Relaxed surfaces of HfN (R-3m)

Miller indices refer to the conventional cell with roughly a = 3.1 Å, c = 24.0 Å. A slab's termination, or an adsorbate's site, needn't be the most stable one. Unless it was free, the lattice is the bulk crystal's, which may come from another functional.

A (01-12) slab (15 Hf and 15 N atoms), relaxed in PBEsol:
30
Lattice="3.1437 0 0 0 8.2073 0 0 0 27.986" pbc="T T F"
Hf 0 1.709 7.721
N 1.572 0.188 7.993
N 1.572 2.888 8.642
Hf 0 7.064 8.787
N 1.572 5.608 9.257
Hf 0 4.064 9.761
Hf 1.572 1.191 10.203
N 0 7.829 10.745
N 0 2.309 11.332
Hf 1.572 6.38 11.38
N 0 4.951 11.915
Hf 1.572 3.422 12.486
Hf 0 0.579 12.829
N 1.572 7.246 13.415
N 1.572 1.695 13.993
Hf 0 5.799 13.993
N 1.572 4.352 14.571
Hf 0 2.812 15.157
Hf 1.572 8.176 15.5
N 0 6.647 16.071
Hf 1.572 5.218 16.606
N 0 1.082 16.654
N 0 3.769 17.241
Hf 1.572 2.2 17.783
Hf 0 7.534 18.225
N 1.572 5.99 18.729
Hf 0 4.534 19.199
N 1.572 0.503 19.344
N 1.572 3.203 19.993
Hf 0 1.682 20.265

A (01-15) slab (30 Hf and 30 N atoms), relaxed in PBEsol:
60
Lattice="3.1437 0 0 0 18.4016 0 0 0 26.842" pbc="T T F"
N 0 10.234 7.743
N 1.572 6.758 8.441
N 0 15.971 8.409
Hf 0 8.383 8.557
Hf 1.572 17.561 8.603
N 1.572 3.643 8.746
Hf 0 5.225 8.764
Hf 1.572 11.123 8.783
N 0 12.913 8.796
Hf 1.572 14.452 8.756
Hf 0 2.072 9.012
N 1.572 9.105 9.906
N 0 18.306 9.905
Hf 1.572 7.035 10.831
N 1.572 14.573 10.848
Hf 0 16.231 10.82
N 0 5.394 10.866
Hf 0 12.987 11.033
Hf 1.572 3.831 11.065
N 0 2.272 11.201
N 1.572 11.468 11.166
Hf 1.572 0.624 11.317
Hf 0 9.83 11.351
N 0 7.765 12.267
N 1.572 16.953 12.261
Hf 0 5.68 13.132
Hf 1.572 14.876 13.123
N 1.572 4.043 13.278
N 0 13.23 13.251
Hf 0 2.488 13.421
Hf 1.572 11.688 13.421
N 1.572 0.933 13.564
N 0 10.147 13.591
Hf 1.572 8.501 13.719
Hf 0 17.697 13.71
N 1.572 6.424 14.581
N 0 15.612 14.575
Hf 1.572 4.351 15.525
Hf 0 13.547 15.491
N 0 2.704 15.641
N 1.572 11.909 15.676
Hf 1.572 1.144 15.777
Hf 0 10.39 15.809
Hf 0 7.146 16.022
N 1.572 8.804 15.994
Hf 1.572 16.341 16.011
N 0 17.983 15.976
N 0 5.071 16.937
N 1.572 14.272 16.936
Hf 0 2.904 17.83
N 0 10.464 18.046
N 1.572 1.332 18.096
Hf 1.572 8.925 18.086
Hf 1.572 12.254 18.059
Hf 0 18.152 18.078
Hf 1.572 5.816 18.239
Hf 0 14.994 18.285
N 0 7.406 18.433
N 1.572 16.619 18.401
N 0 13.143 19.099

A (10-11) slab (15 Hf and 15 N atoms), relaxed in PBEsol with the first 13 atoms held:
30
Lattice="3.1437 0 0 -1.5718 8.0554 0 0 0 28.9692" pbc="T T F"
Hf 0 3.047 11.854
N 1.572 7.191 12.297
N 1.572 4.488 12.604
N 1.572 1.784 12.91
Hf 0 5.928 13.354
Hf 0 0.613 13.956
Hf 1.572 3.354 14.559
N 0 7.498 15.002
N 0 4.794 15.309
N 0 2.091 15.615
Hf 1.572 6.235 16.059
Hf 1.572 0.92 16.661
Hf 0 3.661 17.264
N 1.572 1.301 7.8
Hf 0 0.181 8.545
Hf 1.572 2.748 9.261
N 0 6.949 9.581
N 0 4.167 9.82
N 0 1.449 10.203
Hf 1.572 5.623 10.538
Hf 1.572 0.292 11.291
N 1.572 7.856 17.749
N 1.572 5.119 17.991
N 1.572 2.404 18.333
Hf 0 6.561 18.745
Hf 0 1.254 19.436
Hf 1.572 4.088 19.896
N 1.572 0.099 20.477
N 0 5.358 20.78
Hf 1.572 6.811 21.263

A (01-18) slab (18 Hf and 18 N atoms), relaxed in PBEsol:
36
Lattice="3.1437 0 0 0 10.8062 0 0 0 25.9618" pbc="T T F"
Hf 0 3.895 7.656
N 1.572 5.587 7.674
N 0 1.693 8.01
Hf 0 7.142 7.995
N 1.572 8.758 8.037
Hf 0 10.399 8.459
Hf 1.572 2.086 9.497
N 0 3.754 9.774
Hf 1.572 5.315 9.961
N 1.572 10.707 9.966
N 0 6.904 10.08
Hf 1.572 8.516 10.399
Hf 0 0.276 11.556
N 1.572 1.921 11.817
Hf 0 3.482 11.94
N 0 8.89 11.987
N 1.572 5.033 12.163
Hf 0 6.675 12.371
Hf 1.572 9.282 13.591
N 0 0.118 13.799
Hf 1.572 1.668 14.022
N 1.572 7.067 13.975
N 0 3.23 14.145
Hf 1.572 4.874 14.406
Hf 0 7.441 15.562
N 1.572 9.053 15.882
N 0 5.25 15.996
Hf 0 10.641 16.001
N 1.572 1.397 16.188
Hf 0 3.065 16.465
Hf 1.572 5.558 17.502
N 0 7.199 17.924
N 1.572 3.458 17.952
Hf 1.572 8.815 17.967
Hf 1.572 1.256 18.306
N 0 10.37 18.288
